Relaxed structures: KSnH

In KSnH, one Sn atom in 12 was replaced by As or In. All runs used one cell of 36 atoms, in which the atoms and the lattice relaxed.

KSnH (P-1), relaxed in r2SCAN:
{"group": "P-1", "cell": {"a": 4.609, "b": 5.448, "c": 7.148, "alpha": 67.68, "beta": 89.98, "gamma": 90.0}, "sites": [["H", "2i", 0.25, 0.2164, 0.8748], ["K", "2i", 0.2498, 0.8776, 0.284], ["Sn", "2i", 0.2502, 0.5566, 0.8576]]}

KSnH (P-1), relaxed in PBEsol:
{"group": "P-1", "cell": {"a": 4.577, "b": 5.31, "c": 7.077, "alpha": 68.06, "beta": 89.97, "gamma": 90.0}, "sites": [["H", "2i", 0.2499, 0.2063, 0.8765], ["K", "2i", 0.2498, 0.8748, 0.287], ["Sn", "2i", 0.2503, 0.558, 0.8572]]}

KSnH (P-1), relaxed in r2SCAN+D3(BJ):
{"group": "P-1", "cell": {"a": 4.585, "b": 5.364, "c": 7.063, "alpha": 67.91, "beta": 89.98, "gamma": 90.0}, "sites": [["H", "2i", 0.25, 0.211, 0.8749], ["K", "2i", 0.2498, 0.8766, 0.2862], ["Sn", "2i", 0.2502, 0.5563, 0.8565]]}

KSnH (started in P-1), relaxed in HISS:
{"group": "P2_1/m", "cell": {"a": 5.513, "b": 4.576, "c": 7.177, "beta": 112.55}, "sites": [["H", "2e", 0.2221, 0.25, 0.1271], ["K", "2e", 0.1195, 0.75, 0.2864], ["Sn", "2e", 0.4461, 0.75, 0.8604]]}

KSnH (started in P-1), relaxed in HSE06:
{"group": "P2_1/m", "cell": {"a": 5.515, "b": 4.6, "c": 7.174, "beta": 112.53}, "sites": [["H", "2e", 0.2216, 0.25, 0.1278], ["K", "2e", 0.1199, 0.75, 0.2858], ["Sn", "2e", 0.4437, 0.75, 0.8587]]}

As substituting for Sn in KSnH (P-1), 1 in 12, relaxed in r2SCAN:
36
Lattice="8.0277 0.0074 6.5357 8.0578 -0.0008 -6.6235 5.3657 9.3543 -0.0236" pbc="T T T"
Sn 10.807 5.848 -5.708
K 13.497 8.191 -4.8
K 8.148 3.506 -4.709
K 5.287 1.151 -1.899
K 10.616 1.173 -1.921
K 10.601 5.836 -1.929
K 15.996 5.843 -1.934
Sn 13.323 3.511 -0.988
Sn 7.977 8.22 -0.999
Sn 13.34 8.159 -1.014
Sn 18.706 8.194 -1.032
H 11.511 3.516 -0.883
H 16.925 3.51 -0.923
H 6.172 8.221 -0.865
H 11.532 8.156 -0.901
H 16.898 8.189 -0.921
H 6.465 3.507 -0.808
As 7.999 3.502 -0.809
H 9.858 1.228 0.711
H 9.858 5.786 0.707
H 4.565 1.175 0.809
Sn 8.053 1.157 0.83
H 15.27 1.198 0.752
H 4.561 5.835 0.816
H 15.276 5.84 0.758
Sn 8.053 5.854 0.819
Sn 2.755 1.183 0.919
Sn 13.462 1.175 0.859
Sn 13.469 5.836 0.879
K 10.81 3.507 1.818
K 10.8 8.16 1.792
K 16.18 8.206 1.755
K 5.445 3.51 1.89
K 13.314 5.889 4.645
K 7.922 1.197 4.679
Sn 10.67 3.528 5.598

As substituting for Sn in KSnH (P-1), 1 in 12, relaxed in PBEsol:
36
Lattice="7.8135 0.0082 6.4963 7.8409 -0.0004 -6.5812 5.2226 9.2863 -0.0223" pbc="T T T"
Sn 10.512 5.804 -5.674
K 7.923 3.48 -4.662
K 13.131 8.127 -4.746
K 5.15 1.146 -1.912
K 10.338 1.168 -1.926
K 10.324 5.795 -1.936
K 15.573 5.802 -1.943
Sn 12.976 3.49 -0.977
Sn 12.99 8.104 -1.005
Sn 18.211 8.134 -1.026
Sn 7.769 8.157 -0.991
H 11.154 3.493 -0.86
H 16.411 3.483 -0.895
H 11.169 8.103 -0.88
H 16.391 8.13 -0.9
H 6.237 3.483 -0.789
As 7.788 3.477 -0.805
H 5.953 8.157 -0.846
H 9.648 1.223 0.703
H 14.916 1.188 0.737
H 9.65 5.742 0.699
H 14.923 5.804 0.746
H 4.499 1.168 0.788
Sn 7.831 1.157 0.828
H 4.495 5.788 0.791
Sn 7.832 5.804 0.817
Sn 2.676 1.173 0.913
Sn 13.097 1.166 0.854
Sn 13.105 5.799 0.879
K 10.518 3.483 1.832
K 10.505 8.101 1.803
K 15.742 8.151 1.768
K 5.288 3.486 1.907
K 7.715 1.187 4.628
K 12.963 5.842 4.593
Sn 10.383 3.5 5.562

As substituting for Sn in KSnH (P-1), 1 in 12, relaxed in r2SCAN+D3(BJ):
36
Lattice="7.8926 0.0071 6.4538 7.9402 -0.0024 -6.5626 5.2803 9.3027 -0.0296" pbc="T T T"
Sn 10.648 5.814 -5.652
K 13.293 8.145 -4.752
K 8.028 3.485 -4.638
K 15.745 5.808 -1.953
K 5.21 1.154 -1.896
K 10.445 1.167 -1.927
K 10.43 5.8 -1.936
Sn 18.41 8.147 -1.054
Sn 13.11 3.49 -1.004
Sn 13.126 8.11 -1.028
Sn 7.849 8.178 -1.007
H 11.301 3.496 -0.893
H 16.628 3.488 -0.929
H 11.321 8.112 -0.909
H 16.605 8.143 -0.938
H 6.047 8.174 -0.869
H 6.341 3.488 -0.805
As 7.873 3.483 -0.82
H 9.73 1.217 0.693
H 15.058 1.193 0.725
H 9.732 5.757 0.688
H 15.062 5.806 0.731
Sn 7.929 1.144 0.818
H 4.52 1.166 0.797
Sn 13.253 1.168 0.838
H 4.516 5.803 0.803
Sn 7.93 5.826 0.807
Sn 2.713 1.176 0.914
Sn 13.259 5.8 0.86
K 15.925 8.16 1.728
K 10.632 3.486 1.793
K 10.63 8.112 1.773
K 5.361 3.491 1.871
K 7.789 1.191 4.599
K 13.101 5.846 4.567
Sn 10.487 3.508 5.518

As substituting for Sn in KSnH (P-1), 1 in 12, relaxed in HSE06:
36
Lattice="8.1346 -0.0002 6.5786 8.1482 -0.0011 -6.6463 5.4269 9.3413 -0.022" pbc="T T T"
Sn 10.929 5.831 -5.729
K 13.662 8.176 -4.801
K 8.253 3.506 -4.72
K 5.317 1.133 -1.921
K 10.74 1.161 -1.929
K 10.724 5.826 -1.935
K 16.172 5.832 -1.938
Sn 13.484 3.501 -0.968
Sn 8.071 8.19 -0.984
Sn 13.501 8.158 -1.004
Sn 18.935 8.172 -0.999
H 11.672 3.505 -0.877
H 17.149 3.498 -0.938
H 11.691 8.147 -0.909
H 6.264 8.199 -0.876
H 17.125 8.171 -0.913
H 6.568 3.5 -0.831
As 8.103 3.497 -0.805
H 9.956 1.234 0.748
H 9.956 5.766 0.74
H 4.595 1.175 0.827
Sn 8.148 1.175 0.829
H 15.44 1.191 0.786
H 4.594 5.82 0.833
Sn 8.148 5.823 0.824
H 15.438 5.832 0.786
Sn 2.782 1.174 0.918
Sn 13.631 1.175 0.875
Sn 13.63 5.838 0.881
K 10.943 8.152 1.82
K 16.395 8.189 1.793
K 5.512 3.499 1.933
K 10.978 3.503 1.862
K 8.011 1.18 4.703
K 13.449 5.883 4.66
Sn 10.807 3.509 5.648

In substituting for Sn in KSnH (P-1), 1 in 12, spin-polarized, relaxed in r2SCAN:
36
Lattice="8.1928 -0.0021 6.5321 8.2159 -0.0002 -6.6097 5.4682 9.3047 -0.0273" pbc="T T T"
Sn 11.005 5.817 -5.689
K 8.31 3.488 -4.755
K 13.784 8.149 -4.789
K 16.319 5.812 -1.953
K 5.361 1.176 -1.865
K 10.856 1.157 -1.901
K 10.849 5.8 -1.898
Sn 13.626 3.472 -1.009
Sn 13.608 8.078 -1.023
Sn 19.07 8.141 -1.023
Sn 8.129 8.2 -0.992
H 6.217 3.493 -0.911
H 11.82 3.479 -0.918
H 17.233 3.493 -0.897
H 11.802 8.125 -0.903
H 17.263 8.142 -0.921
H 6.323 8.153 -0.886
In 8.081 3.491 -0.797
H 10.124 1.095 0.805
H 4.59 1.17 0.839
H 15.569 1.157 0.753
H 4.597 5.821 0.834
H 15.568 5.803 0.751
H 10.117 5.882 0.806
Sn 8.317 1.077 0.852
Sn 2.782 1.194 0.927
Sn 13.761 1.161 0.877
Sn 13.761 5.784 0.875
Sn 8.31 5.903 0.86
K 5.541 3.497 1.805
K 11.029 3.485 1.763
K 16.536 8.108 1.791
K 11.067 8.166 1.815
K 8.089 1.168 4.658
K 13.544 5.808 4.663
Sn 10.827 3.498 5.569

In substituting for Sn in KSnH (P-1), 1 in 12, spin-polarized, relaxed in PBEsol:
36
Lattice="7.9699 -0.0028 6.4618 8.0163 -0.0025 -6.5686 5.3257 9.2574 -0.0359" pbc="T T T"
Sn 10.723 5.787 -5.664
K 8.104 3.467 -4.706
K 13.435 8.105 -4.747
K 15.908 5.78 -1.979
K 5.24 1.176 -1.871
K 10.574 1.16 -1.924
K 10.568 5.756 -1.923
Sn 18.582 8.099 -1.05
Sn 13.294 3.45 -1.024
Sn 13.264 8.029 -1.02
Sn 7.925 8.162 -0.984
H 5.994 3.476 -0.872
In 7.872 3.473 -0.862
H 11.478 3.457 -0.928
H 16.741 3.474 -0.91
H 6.108 8.115 -0.869
H 11.446 8.075 -0.906
H 16.765 8.104 -0.933
H 15.221 1.144 0.709
H 15.218 5.772 0.709
Sn 8.09 1.085 0.818
H 9.908 1.094 0.761
H 4.518 1.165 0.822
Sn 13.405 1.152 0.847
H 4.524 5.797 0.811
H 9.904 5.84 0.763
Sn 8.086 5.855 0.827
Sn 2.7 1.198 0.915
Sn 13.402 5.741 0.853
K 10.735 3.463 1.738
K 5.401 3.482 1.793
K 10.766 8.12 1.799
K 16.095 8.069 1.764
K 7.878 1.162 4.588
K 13.199 5.774 4.588
Sn 10.545 3.482 5.496

In substituting for Sn in KSnH (P-1), 1 in 12, spin-polarized, relaxed in r2SCAN+D3(BJ):
36
Lattice="8.0592 -0.0025 6.4525 8.1011 0.0002 -6.5533 5.3854 9.2581 -0.0356" pbc="T T T"
Sn 10.852 5.788 -5.638
K 8.193 3.47 -4.692
K 13.583 8.108 -4.746
K 16.074 5.781 -1.971
K 5.281 1.166 -1.868
K 10.693 1.151 -1.911
K 10.686 5.771 -1.909
Sn 13.417 3.455 -1.027
Sn 13.4 8.039 -1.039
Sn 18.779 8.1 -1.047
Sn 8.003 8.158 -1.001
H 6.095 3.475 -0.924
H 11.613 3.462 -0.928
H 16.944 3.475 -0.909
H 6.2 8.114 -0.887
H 11.597 8.084 -0.912
H 16.975 8.1 -0.938
In 7.955 3.474 -0.815
H 15.36 1.153 0.724
H 15.359 5.772 0.722
Sn 8.194 1.076 0.838
H 9.997 1.094 0.783
H 4.549 1.163 0.824
H 4.555 5.791 0.82
H 9.99 5.849 0.784
Sn 8.186 5.869 0.844
Sn 2.744 1.187 0.921
Sn 13.556 1.156 0.855
Sn 13.556 5.755 0.853
K 10.86 3.468 1.745
K 5.461 3.479 1.789
K 10.897 8.126 1.793
K 16.283 8.068 1.76
K 7.959 1.163 4.583
K 13.33 5.783 4.581
Sn 10.649 3.48 5.489
